Relaxed structures from a DFT study of these cases:
- bis(acetylacetonato)dicarbonylruthenium adsorbed on bare W(110)
- the reaction Ru(acac)2(CO)2 → Ru(acac)(CO)2* + acac* (Ru(acac)2(CO)2 = bis(acetylacetonato)dicarbonylruthenium) on bare W(110)
- the reaction Ru(acac)2(CO)2 → C12H13O6Ru* + H* (by C-H scission; Ru(acac)2(CO)2 = bis(acetylacetonato)dicarbonylruthenium) on bare W(110)

They can include metastable forms and reference structures, such as a clean host or a free molecule. Learned potentials proposed many of the starting structures, and made any amorphous part.

A slab (C12H14O6RuW84), relaxed in r2SCAN+rVV10 with the first 42 atoms held:
117
Lattice="12.9382 0 0 -5.9863 11.47 0 0 0 30" pbc="T T F"
W 3.862 0.273 6
W 11.586 0.819 6
W 6.373 1.366 6
W 1.159 1.912 6
W 8.883 2.458 6
W 3.669 3.004 6
W -1.545 3.55 6
W 6.18 4.096 6
W 0.966 4.643 6
W 8.69 5.189 6
W 3.476 5.735 6
W -1.738 6.281 6
W 5.986 6.827 6
W 0.772 7.374 6
W 8.497 7.92 6
W 3.283 8.466 6
W -1.931 9.012 6
W 5.793 9.558 6
W 0.579 10.104 6
W -4.635 10.651 6
W 3.09 11.197 6
W 0 0 8.235
W 7.724 0.546 8.235
W 2.51 1.092 8.235
W 10.235 1.639 8.235
W 5.021 2.185 8.235
W -0.193 2.731 8.235
W 7.531 3.277 8.235
W 2.317 3.823 8.235
W 10.042 4.37 8.235
W 4.828 4.916 8.235
W -0.386 5.462 8.235
W 7.338 6.008 8.235
W 2.124 6.554 8.235
W -3.09 7.1 8.235
W 4.635 7.647 8.235
W -0.579 8.193 8.235
W 7.145 8.739 8.235
W 1.931 9.285 8.235
W -3.283 9.832 8.235
W 4.442 10.378 8.235
W -0.772 10.924 8.235
W 11.574 0.847 10.444
W 3.863 0.265 10.473
W 6.374 1.367 10.482
W 1.163 1.92 10.497
W 8.875 2.456 10.47
W 3.666 2.989 10.49
W -1.548 3.562 10.456
W 6.176 4.098 10.472
W 0.953 4.635 10.488
W 8.687 5.188 10.469
W 3.468 5.722 10.487
W -1.735 6.284 10.487
W 5.993 6.839 10.477
W 0.779 7.369 10.478
W 8.496 7.926 10.498
W 3.289 8.468 10.473
W -1.922 9.01 10.463
W 5.797 9.574 10.487
W 0.58 10.103 10.473
W -4.622 10.657 10.488
W 3.084 11.192 10.477
W 7.721 0.545 12.641
W 10.213 1.638 12.592
W 7.538 3.286 12.633
W 10.022 4.352 12.607
W 4.863 4.956 12.615
W 7.36 5.991 12.646
W 2.143 6.585 12.63
W -3.073 7.058 12.616
W 4.661 7.671 12.646
W -0.57 8.196 12.623
W 1.93 9.287 12.646
W 4.418 10.377 12.635
W -0.769 10.896 12.616
W 12.897 0.001 12.665
W 2.569 1.067 12.732
W 5.048 2.198 12.654
W -0.205 2.724 12.703
W -0.377 5.481 12.667
W 7.147 8.678 12.728
W -3.244 9.82 12.686
W 2.341 3.849 12.779
C -5.029 10.515 14.106
O -4.533 9.317 14.404
O -0.023 2.505 14.738
O 2.595 1.227 14.804
H 5.229 2.019 14.848
C 3.065 2.509 14.825
C 0.767 3.649 14.76
H -0.836 5.2 14.809
C 2.193 3.623 15.004
C 4.445 2.587 15.411
C 0.042 4.815 15.388
Ru 0.676 0.623 15.494
H 4.79 3.61 15.542
H 2.602 4.476 15.531
H 0.71 5.646 15.606
C 11.968 0.009 15.981
H -0.427 4.46 16.312
O 4.947 11.075 16.291
H 4.429 2.063 16.375
O -4.317 10.67 16.563
O 0.94 1.946 17.074
H -2.053 9.494 17.213
C -3.596 10.899 17.584
C 1.744 1.782 18.044
C -2.776 9.713 18.004
H -3.423 8.84 18.092
C 2.482 0.626 18.304
H 2.2 3.835 18.367
H -2.249 9.884 18.94
C 1.873 2.972 18.952
H 3.142 0.637 19.16
H 0.893 3.218 19.363
H 2.575 2.8 19.765

A slab (C12H14O6RuW84), relaxed in r2SCAN+rVV10 with the first 42 atoms held:
117
Lattice="12.9382 0 0 -5.9863 11.47 0 0 0 30" pbc="T T F"
W 3.862 0.273 6
W 11.586 0.819 6
W 6.373 1.366 6
W 1.159 1.912 6
W 8.883 2.458 6
W 3.669 3.004 6
W -1.545 3.55 6
W 6.18 4.096 6
W 0.966 4.643 6
W 8.69 5.189 6
W 3.476 5.735 6
W -1.738 6.281 6
W 5.986 6.827 6
W 0.772 7.374 6
W 8.497 7.92 6
W 3.283 8.466 6
W -1.931 9.012 6
W 5.793 9.558 6
W 0.579 10.104 6
W -4.635 10.651 6
W 3.09 11.197 6
W 0 0 8.235
W 7.724 0.546 8.235
W 2.51 1.092 8.235
W 10.235 1.639 8.235
W 5.021 2.185 8.235
W -0.193 2.731 8.235
W 7.531 3.277 8.235
W 2.317 3.823 8.235
W 10.042 4.37 8.235
W 4.828 4.916 8.235
W -0.386 5.462 8.235
W 7.338 6.008 8.235
W 2.124 6.554 8.235
W -3.09 7.1 8.235
W 4.635 7.647 8.235
W -0.579 8.193 8.235
W 7.145 8.739 8.235
W 1.931 9.285 8.235
W -3.283 9.832 8.235
W 4.442 10.378 8.235
W -0.772 10.924 8.235
W 6.35 1.398 10.436
W 3.865 0.287 10.481
W 11.59 0.836 10.519
W 1.166 1.899 10.457
W 8.882 2.457 10.487
W 3.657 3.018 10.453
W -1.559 3.544 10.507
W 6.17 4.099 10.482
W 0.963 4.643 10.478
W 8.691 5.181 10.49
W 3.48 5.745 10.474
W -1.736 6.277 10.488
W 5.994 6.829 10.47
W 0.787 7.388 10.489
W 8.5 7.913 10.478
W 3.278 8.464 10.481
W -1.929 9.008 10.47
W 5.81 9.566 10.484
W 0.577 10.106 10.473
W -4.621 10.644 10.451
W 3.098 11.186 10.476
W 7.656 0.514 12.591
W 2.518 1.095 12.597
W 2.343 3.841 12.611
W 4.847 4.951 12.613
W -0.329 5.541 12.642
W 7.362 5.984 12.65
W -3.071 7.075 12.649
W 4.649 7.651 12.627
W -0.577 8.21 12.646
W 7.163 8.719 12.628
W -3.297 9.82 12.618
W 4.454 10.327 12.616
W -0.832 10.888 12.609
W 0.065 0.007 12.735
W 4.993 2.196 12.716
W -0.09 2.771 12.73
W 7.564 3.271 12.709
W 10.107 4.396 12.716
W 2.148 6.561 12.652
W 10.148 1.621 12.79
W 1.923 9.305 12.807
O 10.992 2.965 14.148
O 10.847 0.169 14.2
C 6.639 2.218 14.299
C 1.976 11.02 14.42
C 12.17 0.147 14.745
C -0.15 1.466 14.818
O 5.47 2.137 14.799
C -0.675 2.822 14.785
Ru 8.312 1.481 14.946
O 2.071 9.892 14.934
H 0.792 1.445 15.362
H -0.67 4.824 15.524
H 5.921 9.695 15.637
O 8.796 3.247 15.852
C -0.394 3.818 15.859
C 6.319 10.677 15.904
H 0.674 3.823 16.082
H 7.372 10.561 16.163
H 9.936 5.425 16.575
O 8.96 0.557 16.676
H -0.947 3.583 16.776
H 5.776 11.054 16.777
C 9.229 3.468 17.027
C 9.382 4.92 17.37
H 8.392 5.381 17.4
C 9.361 1.107 17.756
C 9.533 2.477 17.968
H 9.879 5.072 18.326
H 4.224 10.771 18.508
C 9.627 0.144 18.877
H 9.886 2.796 18.938
H 2.685 11.208 19.22
H 10.135 0.614 19.716

A slab (C12H14O6RuW84), relaxed in r2SCAN+rVV10 with the first 42 atoms held:
117
Lattice="12.9382 0 0 -5.9863 11.47 0 0 0 30" pbc="T T F"
W 3.862 0.273 6
W 11.586 0.819 6
W 6.373 1.366 6
W 1.159 1.912 6
W 8.883 2.458 6
W 3.669 3.004 6
W -1.545 3.55 6
W 6.18 4.096 6
W 0.966 4.643 6
W 8.69 5.189 6
W 3.476 5.735 6
W -1.738 6.281 6
W 5.986 6.827 6
W 0.772 7.374 6
W 8.497 7.92 6
W 3.283 8.466 6
W -1.931 9.012 6
W 5.793 9.558 6
W 0.579 10.104 6
W -4.635 10.651 6
W 3.09 11.197 6
W 0 0 8.235
W 7.724 0.546 8.235
W 2.51 1.092 8.235
W 10.235 1.639 8.235
W 5.021 2.185 8.235
W -0.193 2.731 8.235
W 7.531 3.277 8.235
W 2.317 3.823 8.235
W 10.042 4.37 8.235
W 4.828 4.916 8.235
W -0.386 5.462 8.235
W 7.338 6.008 8.235
W 2.124 6.554 8.235
W -3.09 7.1 8.235
W 4.635 7.647 8.235
W -0.579 8.193 8.235
W 7.145 8.739 8.235
W 1.931 9.285 8.235
W -3.283 9.832 8.235
W 4.442 10.378 8.235
W -0.772 10.924 8.235
W 3.873 0.287 10.488
W 11.59 0.818 10.477
W 6.379 1.36 10.482
W 1.159 1.908 10.481
W 8.894 2.461 10.456
W 3.665 3.03 10.458
W -1.54 3.554 10.48
W 6.179 4.103 10.492
W 0.961 4.643 10.473
W 8.688 5.174 10.488
W 3.471 5.747 10.46
W -1.743 6.283 10.475
W 5.971 6.818 10.489
W 0.769 7.376 10.474
W 8.487 7.902 10.483
W 3.286 8.468 10.486
W -1.921 9.029 10.482
W 5.795 9.555 10.478
W 0.58 10.1 10.477
W -4.63 10.653 10.47
W 3.09 11.192 10.474
W 0 0.005 12.648
W 7.776 0.513 12.598
W 2.473 1.103 12.634
W 10.264 1.619 12.606
W -0.196 2.731 12.642
W 2.293 3.837 12.603
W -0.383 5.472 12.635
W 2.105 6.558 12.612
W -3.066 7.135 12.618
W -0.572 8.186 12.643
W 7.152 8.763 12.624
W 1.926 9.277 12.636
W -3.292 9.853 12.628
W 4.456 10.374 12.638
W 5.008 2.183 12.686
W 7.572 3.238 12.69
W 10.069 4.385 12.669
W 4.811 4.908 12.719
W 4.634 7.665 12.667
W 7.347 6.032 12.783
W -0.786 10.901 12.775
C 5.082 1.075 14.391
O 7.516 3.285 14.743
C 8.063 4.55 14.739
H 10.251 4.043 14.768
O 4.985 4.679 14.761
C 5.813 5.793 14.789
H 4.247 7.356 14.894
O -0.967 11.387 14.871
C 7.241 5.712 14.979
C 9.442 4.574 15.343
C 5.14 6.975 15.442
Ru 5.606 2.785 15.554
H 9.784 5.583 15.562
H 7.69 6.51 15.558
H 5.83 7.8 15.605
C 3.988 2.429 16.316
H 9.417 3.974 16.261
O 6.663 1.264 16.392
H 4.724 6.643 16.4
H 8.952 0.002 16.672
O 2.964 2.221 16.8
O 6.203 4.062 17.078
C 7.51 1.405 17.33
C 8.344 0.18 17.564
H 1.705 10.784 17.68
C 7.049 3.768 17.981
C 7.715 2.547 18.116
H 8.994 0.28 18.43
H 7.702 5.752 18.39
H 8.444 2.468 18.91
C 7.34 4.883 18.945
H 6.412 5.184 19.435
H 8.073 4.602 19.697

A slab (C12H14O6RuW84), relaxed in r2SCAN+rVV10 with the first 42 atoms held:
117
Lattice="12.9382 0 0 -5.9863 11.47 0 0 0 30" pbc="T T F"
W 3.862 0.273 6
W 11.586 0.819 6
W 6.373 1.366 6
W 1.159 1.912 6
W 8.883 2.458 6
W 3.669 3.004 6
W -1.545 3.55 6
W 6.18 4.096 6
W 0.966 4.643 6
W 8.69 5.189 6
W 3.476 5.735 6
W -1.738 6.281 6
W 5.986 6.827 6
W 0.772 7.374 6
W 8.497 7.92 6
W 3.283 8.466 6
W -1.931 9.012 6
W 5.793 9.558 6
W 0.579 10.104 6
W -4.635 10.651 6
W 3.09 11.197 6
W 0 0 8.235
W 7.724 0.546 8.235
W 2.51 1.092 8.235
W 10.235 1.639 8.235
W 5.021 2.185 8.235
W -0.193 2.731 8.235
W 7.531 3.277 8.235
W 2.317 3.823 8.235
W 10.042 4.37 8.235
W 4.828 4.916 8.235
W -0.386 5.462 8.235
W 7.338 6.008 8.235
W 2.124 6.554 8.235
W -3.09 7.1 8.235
W 4.635 7.647 8.235
W -0.579 8.193 8.235
W 7.145 8.739 8.235
W 1.931 9.285 8.235
W -3.283 9.832 8.235
W 4.442 10.378 8.235
W -0.772 10.924 8.235
W 6.349 1.398 10.436
W -4.621 10.643 10.45
W 3.865 0.288 10.48
W 11.59 0.836 10.52
W 1.166 1.899 10.456
W 8.881 2.457 10.486
W 3.656 3.018 10.453
W -1.559 3.544 10.507
W 6.17 4.099 10.482
W 0.963 4.643 10.478
W 8.69 5.182 10.491
W 3.479 5.746 10.475
W -1.735 6.277 10.488
W 5.993 6.829 10.47
W 0.787 7.388 10.489
W 8.5 7.913 10.478
W 3.278 8.465 10.481
W -1.929 9.008 10.47
W 5.81 9.566 10.484
W 0.577 10.106 10.473
W 3.098 11.186 10.477
W 7.654 0.514 12.591
W 2.518 1.096 12.596
W 2.342 3.841 12.611
W 4.846 4.952 12.613
W -0.329 5.541 12.642
W -3.071 7.075 12.649
W 4.649 7.652 12.627
W -0.577 8.21 12.647
W 7.163 8.719 12.628
W -3.297 9.82 12.618
W 4.453 10.331 12.618
W -0.833 10.888 12.609
W 0.067 0.007 12.731
W 4.991 2.197 12.717
W -0.09 2.769 12.731
W 7.564 3.272 12.707
W 10.108 4.396 12.715
W 7.362 5.983 12.651
W 2.148 6.562 12.652
W 10.145 1.621 12.79
W 1.922 9.305 12.807
O 10.992 2.963 14.146
O 10.828 0.171 14.21
C 6.639 2.219 14.299
C 1.975 11.02 14.419
C 12.157 0.142 14.739
C -0.155 1.457 14.812
O 5.469 2.143 14.799
C -0.675 2.817 14.784
Ru 8.31 1.484 14.945
O 2.071 9.894 14.936
H 0.785 1.431 15.358
H -0.666 4.815 15.532
H 5.909 9.688 15.631
O 8.797 3.253 15.844
C -0.396 3.806 15.864
C 6.31 10.669 15.897
H 0.67 3.806 16.093
H 7.364 10.552 16.152
H 9.914 5.435 16.554
O 8.941 0.566 16.684
H -0.956 3.57 16.777
H 5.77 11.047 16.773
C 9.217 3.479 17.022
C 9.371 4.933 17.358
H 8.38 5.391 17.399
C 9.329 1.122 17.766
C 9.502 2.493 17.973
H 9.878 5.089 18.308
H 4.261 10.834 18.551
C 9.587 0.162 18.892
H 9.842 2.816 18.947
H 2.656 11.159 19.168
H 10.013 0.651 19.766

A slab (C12H14O6RuW84), relaxed in r2SCAN+rVV10 with the first 42 atoms held:
117
Lattice="12.9382 0 0 -5.9863 11.47 0 0 0 30" pbc="T T F"
W 3.862 0.273 6
W 11.586 0.819 6
W 6.373 1.366 6
W 1.159 1.912 6
W 8.883 2.458 6
W 3.669 3.004 6
W -1.545 3.55 6
W 6.18 4.096 6
W 0.966 4.643 6
W 8.69 5.189 6
W 3.476 5.735 6
W -1.738 6.281 6
W 5.986 6.827 6
W 0.772 7.374 6
W 8.497 7.92 6
W 3.283 8.466 6
W -1.931 9.012 6
W 5.793 9.558 6
W 0.579 10.104 6
W -4.635 10.651 6
W 3.09 11.197 6
W 0 0 8.235
W 7.724 0.546 8.235
W 2.51 1.092 8.235
W 10.235 1.639 8.235
W 5.021 2.185 8.235
W -0.193 2.731 8.235
W 7.531 3.277 8.235
W 2.317 3.823 8.235
W 10.042 4.37 8.235
W 4.828 4.916 8.235
W -0.386 5.462 8.235
W 7.338 6.008 8.235
W 2.124 6.554 8.235
W -3.09 7.1 8.235
W 4.635 7.647 8.235
W -0.579 8.193 8.235
W 7.145 8.739 8.235
W 1.931 9.285 8.235
W -3.283 9.832 8.235
W 4.442 10.378 8.235
W -0.772 10.924 8.235
W 6.403 1.351 10.446
W 3.865 0.283 10.494
W 11.595 0.817 10.477
W 1.169 1.924 10.502
W 8.89 2.455 10.469
W 3.665 3.014 10.487
W -1.545 3.548 10.47
W 6.191 4.08 10.5
W 0.948 4.656 10.451
W 8.693 5.172 10.466
W 3.454 5.737 10.463
W -1.743 6.294 10.475
W 5.974 6.812 10.492
W 0.768 7.379 10.473
W 8.486 7.919 10.494
W 3.281 8.47 10.472
W -1.936 9.019 10.48
W 5.797 9.546 10.499
W 0.576 10.097 10.473
W -4.629 10.658 10.492
W 3.105 11.189 10.472
W 0.011 0.015 12.649
W 7.726 0.532 12.602
W 10.226 1.638 12.63
W 5.101 2.109 12.628
W -0.245 2.739 12.624
W 10.034 4.394 12.607
W -0.393 5.462 12.624
W 7.393 5.997 12.632
W 2.098 6.552 12.614
W -3.057 7.11 12.642
W -0.571 8.191 12.646
W 1.941 9.284 12.633
W -3.294 9.837 12.646
W 4.435 10.393 12.635
W -0.759 10.902 12.645
W 2.493 1.101 12.741
W 2.25 3.86 12.706
W 4.752 4.909 12.717
W 4.577 7.671 12.676
W 7.148 8.758 12.691
W 7.545 3.278 12.76
C 4.149 3.283 14.062
C 5.673 6.117 14.1
O 6.333 7.309 14.223
O 2.854 2.714 14.294
O 7.092 3.511 14.91
H 9.409 1.901 15.234
Ru 5.189 4.582 15.292
H 9.622 3.64 15.465
O 3.489 5.485 15.827
H 1.77 7.533 15.803
C 9.15 2.747 15.887
C 7.669 2.924 15.939
C 3.458 6.51 16.592
O 6.31 5.58 16.731
O 4.75 3.204 16.797
C 2.088 7.096 16.757
H 9.557 2.548 16.877
C 6.999 2.447 17.044
H 1.378 6.3 16.987
C 4.546 7.1 17.243
C 5.866 6.626 17.3
C 5.617 2.496 17.364
H 7.652 7.758 17.404
H 2.055 7.862 17.528
H 7.618 1.925 17.761
H 4.332 7.994 17.812
H 5.04 0.598 18.122
C 6.888 7.387 18.093
C 5.132 1.625 18.488
H 6.458 8.224 18.639
H 4.155 1.962 18.825
H 7.387 6.71 18.789
H 5.84 1.614 19.317

A slab (C12H14O6RuW84), relaxed in r2SCAN+rVV10 with the first 42 atoms held:
117
Lattice="12.9382 0 0 -5.9863 11.47 0 0 0 30" pbc="T T F"
W 3.862 0.273 6
W 11.586 0.819 6
W 6.373 1.366 6
W 1.159 1.912 6
W 8.883 2.458 6
W 3.669 3.004 6
W -1.545 3.55 6
W 6.18 4.096 6
W 0.966 4.643 6
W 8.69 5.189 6
W 3.476 5.735 6
W -1.738 6.281 6
W 5.986 6.827 6
W 0.772 7.374 6
W 8.497 7.92 6
W 3.283 8.466 6
W -1.931 9.012 6
W 5.793 9.558 6
W 0.579 10.104 6
W -4.635 10.651 6
W 3.09 11.197 6
W 0 0 8.235
W 7.724 0.546 8.235
W 2.51 1.092 8.235
W 10.235 1.639 8.235
W 5.021 2.185 8.235
W -0.193 2.731 8.235
W 7.531 3.277 8.235
W 2.317 3.823 8.235
W 10.042 4.37 8.235
W 4.828 4.916 8.235
W -0.386 5.462 8.235
W 7.338 6.008 8.235
W 2.124 6.554 8.235
W -3.09 7.1 8.235
W 4.635 7.647 8.235
W -0.579 8.193 8.235
W 7.145 8.739 8.235
W 1.931 9.285 8.235
W -3.283 9.832 8.235
W 4.442 10.378 8.235
W -0.772 10.924 8.235
W 3.912 0.26 10.425
W -1.564 3.559 10.445
W 11.597 0.826 10.504
W 6.378 1.348 10.486
W 1.158 1.923 10.478
W 8.88 2.453 10.473
W 3.672 3.016 10.496
W 6.183 4.093 10.468
W 0.946 4.655 10.467
W 8.686 5.203 10.47
W 3.458 5.725 10.524
W -1.744 6.283 10.469
W 5.985 6.83 10.487
W 0.775 7.38 10.471
W 8.497 7.929 10.475
W 3.283 8.457 10.486
W -1.924 9.013 10.475
W 5.799 9.576 10.489
W 0.603 10.097 10.47
W -4.63 10.66 10.486
W 3.091 11.196 10.483
W 2.601 1.018 12.568
W 10.19 1.64 12.612
W 7.54 3.338 12.6
W 10.034 4.376 12.621
W -0.432 5.445 12.594
W -3.091 7.102 12.639
W -0.559 8.173 12.617
W 7.15 8.781 12.649
W 1.95 9.259 12.624
W -3.281 9.81 12.628
W 4.451 10.402 12.647
W 7.704 0.552 12.691
W 5.074 2.197 12.714
W -0.261 2.781 12.683
W 2.231 3.78 12.748
W 4.884 4.952 12.724
W 7.361 6.043 12.661
W 2.165 6.569 12.722
W 4.664 7.671 12.652
W -0.785 10.887 12.728
W 12.921 0.021 12.755
C 1.453 1.925 13.954
C 3.537 4.44 14.284
O 0.22 1.553 14.384
O 2.42 5.272 14.365
C 5.745 0.669 14.703
H 7.933 1.195 14.697
O 5.156 1.942 14.7
Ru 3.139 2.557 15.045
C -1.072 10.993 15.044
C 7.117 0.723 15.328
H -0.492 10.114 15.315
C -2.34 11.039 15.732
H 1.468 11.216 15.663
H -2.369 8.868 15.824
O 2.963 0.584 15.982
O 1.521 3.312 16.024
H -3.934 9.673 16.118
H 7.088 1.424 16.169
H 0.055 5.571 16.207
C -2.856 9.732 16.277
O 4.214 3.076 16.723
C 1.567 4.265 16.867
H -0.548 4.194 17.118
C 0.247 4.938 17.082
H -2.68 9.72 17.356
C 3.921 4.024 17.521
C 2.699 4.692 17.564
H 5.88 4.733 17.913
H 0.233 5.556 17.977
H 2.585 5.504 18.267
C 5.016 4.383 18.482
H 5.327 3.489 19.025
H 4.709 5.151 19.187

A slab (C12H14O6RuW84), relaxed in r2SCAN+rVV10 with the first 42 atoms held:
117
Lattice="12.9382 0 0 -5.9863 11.47 0 0 0 30" pbc="T T F"
W 3.862 0.273 6
W 11.586 0.819 6
W 6.373 1.366 6
W 1.159 1.912 6
W 8.883 2.458 6
W 3.669 3.004 6
W -1.545 3.55 6
W 6.18 4.096 6
W 0.966 4.643 6
W 8.69 5.189 6
W 3.476 5.735 6
W -1.738 6.281 6
W 5.986 6.827 6
W 0.772 7.374 6
W 8.497 7.92 6
W 3.283 8.466 6
W -1.931 9.012 6
W 5.793 9.558 6
W 0.579 10.104 6
W -4.635 10.651 6
W 3.09 11.197 6
W 0 0 8.235
W 7.724 0.546 8.235
W 2.51 1.092 8.235
W 10.235 1.639 8.235
W 5.021 2.185 8.235
W -0.193 2.731 8.235
W 7.531 3.277 8.235
W 2.317 3.823 8.235
W 10.042 4.37 8.235
W 4.828 4.916 8.235
W -0.386 5.462 8.235
W 7.338 6.008 8.235
W 2.124 6.554 8.235
W -3.09 7.1 8.235
W 4.635 7.647 8.235
W -0.579 8.193 8.235
W 7.145 8.739 8.235
W 1.931 9.285 8.235
W -3.283 9.832 8.235
W 4.442 10.378 8.235
W -0.772 10.924 8.235
W 11.569 0.848 10.443
W 3.859 0.27 10.485
W 6.385 1.348 10.459
W 1.156 1.913 10.498
W 8.875 2.459 10.472
W 3.668 2.985 10.493
W -1.551 3.563 10.455
W 6.17 4.093 10.495
W 0.942 4.643 10.466
W 8.683 5.192 10.468
W 3.476 5.724 10.494
W -1.735 6.29 10.48
W 5.99 6.829 10.492
W 0.783 7.37 10.479
W 8.499 7.933 10.502
W 3.294 8.461 10.473
W -1.916 9.013 10.458
W 5.8 9.57 10.49
W 0.584 10.103 10.465
W -4.625 10.659 10.492
W 3.09 11.185 10.472
W 7.706 0.529 12.636
W 10.221 1.648 12.613
W 10.027 4.378 12.6
W 2.155 6.6 12.637
W -3.064 7.076 12.612
W 4.677 7.636 12.65
W -0.568 8.213 12.619
W 1.937 9.289 12.639
W 4.433 10.364 12.632
W -0.772 10.929 12.618
W 12.869 0.024 12.658
W 5.045 2.182 12.665
W -0.231 2.724 12.706
W 7.567 3.288 12.653
W 2.281 3.886 12.668
W 4.899 4.91 12.707
W -0.388 5.506 12.658
W 7.373 5.989 12.654
W 7.166 8.702 12.747
W -3.23 9.834 12.695
W 2.552 1.041 12.812
H 8.519 1.861 13.74
C -4.814 10.697 14.041
O -4.523 9.412 14.383
C 4.552 3.21 14.609
C 3.115 2.85 14.698
C 0.731 3.809 14.712
H -0.905 5.361 14.717
O 2.82 1.527 14.828
O 0.01 2.627 14.751
C 2.164 3.877 14.92
H 4.693 4.29 14.867
H 5.207 2.658 15.292
C -0.043 4.954 15.319
Ru 0.896 0.804 15.443
H 2.534 4.795 15.362
H 0.597 5.785 15.606
C 12.225 0.114 15.973
H -0.569 4.567 16.198
O 5.237 11.159 16.345
O -3.983 10.892 16.447
O 1.111 2.098 17.047
H -1.619 9.865 16.954
C -3.228 11.154 17.437
C -2.307 10.022 17.789
H -2.888 9.106 17.898
C 1.967 1.972 17.98
C 2.799 0.869 18.179
H 2.187 4.056 18.346
H -1.74 10.217 18.696
C 2.034 3.14 18.921
H 3.496 0.913 19.002
H 1.076 3.24 19.437
H 2.828 3.033 19.656

A slab (C12H14O6RuW84), relaxed in r2SCAN+rVV10 with the first 42 atoms held:
117
Lattice="12.9382 0 0 -5.9863 11.47 0 0 0 30" pbc="T T F"
W 3.862 0.273 6
W 11.586 0.819 6
W 6.373 1.366 6
W 1.159 1.912 6
W 8.883 2.458 6
W 3.669 3.004 6
W -1.545 3.55 6
W 6.18 4.096 6
W 0.966 4.643 6
W 8.69 5.189 6
W 3.476 5.735 6
W -1.738 6.281 6
W 5.986 6.827 6
W 0.772 7.374 6
W 8.497 7.92 6
W 3.283 8.466 6
W -1.931 9.012 6
W 5.793 9.558 6
W 0.579 10.104 6
W -4.635 10.651 6
W 3.09 11.197 6
W 0 0 8.235
W 7.724 0.546 8.235
W 2.51 1.092 8.235
W 10.235 1.639 8.235
W 5.021 2.185 8.235
W -0.193 2.731 8.235
W 7.531 3.277 8.235
W 2.317 3.823 8.235
W 10.042 4.37 8.235
W 4.828 4.916 8.235
W -0.386 5.462 8.235
W 7.338 6.008 8.235
W 2.124 6.554 8.235
W -3.09 7.1 8.235
W 4.635 7.647 8.235
W -0.579 8.193 8.235
W 7.145 8.739 8.235
W 1.931 9.285 8.235
W -3.283 9.832 8.235
W 4.442 10.378 8.235
W -0.772 10.924 8.235
W 6.349 1.398 10.436
W -4.621 10.643 10.45
W 3.865 0.287 10.481
W 11.59 0.836 10.52
W 1.166 1.898 10.457
W 8.881 2.457 10.487
W 3.657 3.018 10.454
W -1.559 3.544 10.507
W 6.17 4.099 10.483
W 0.963 4.643 10.478
W 8.691 5.181 10.49
W 3.48 5.746 10.475
W -1.736 6.277 10.488
W 5.994 6.829 10.47
W 0.786 7.388 10.489
W 8.499 7.913 10.478
W 3.278 8.465 10.481
W -1.929 9.007 10.469
W 5.81 9.566 10.484
W 0.577 10.106 10.473
W 3.098 11.186 10.477
W 7.655 0.514 12.591
W 2.518 1.096 12.597
W 2.342 3.841 12.611
W 4.846 4.951 12.614
W -0.329 5.54 12.642
W 7.361 5.983 12.649
W -3.072 7.074 12.649
W 4.649 7.651 12.627
W -0.578 8.21 12.646
W 7.162 8.718 12.628
W -3.298 9.82 12.618
W 4.453 10.33 12.618
W -0.833 10.889 12.609
W 0.066 0.006 12.732
W 4.992 2.196 12.718
W -0.091 2.77 12.73
W 7.564 3.271 12.709
W 10.107 4.396 12.717
W 2.147 6.561 12.651
W 10.143 1.62 12.792
W 1.922 9.304 12.806
O 10.991 2.964 14.147
O 10.83 0.169 14.21
C 6.64 2.221 14.303
C 1.967 11.016 14.417
C 12.159 0.142 14.74
C -0.155 1.458 14.81
O 5.469 2.141 14.799
C -0.676 2.817 14.784
Ru 8.309 1.477 14.949
O 2.061 9.889 14.933
H 0.787 1.433 15.355
H -0.677 4.813 15.538
H 5.907 9.693 15.64
O 8.808 3.233 15.866
C -0.395 3.806 15.864
C 6.312 10.673 15.9
H 0.674 3.814 16.082
H 7.367 10.553 16.152
H 9.908 5.412 16.579
O 8.933 0.537 16.678
H -0.943 3.562 16.782
H 5.778 11.056 16.777
C 9.243 3.442 17.042
C 9.409 4.89 17.397
H 8.418 5.341 17.5
C 9.342 1.077 17.761
C 9.535 2.443 17.977
H 9.96 5.03 18.325
H 4.203 10.738 18.508
C 9.596 0.105 18.877
H 9.893 2.753 18.949
H 2.651 11.161 19.2
H 10.09 0.568 19.728
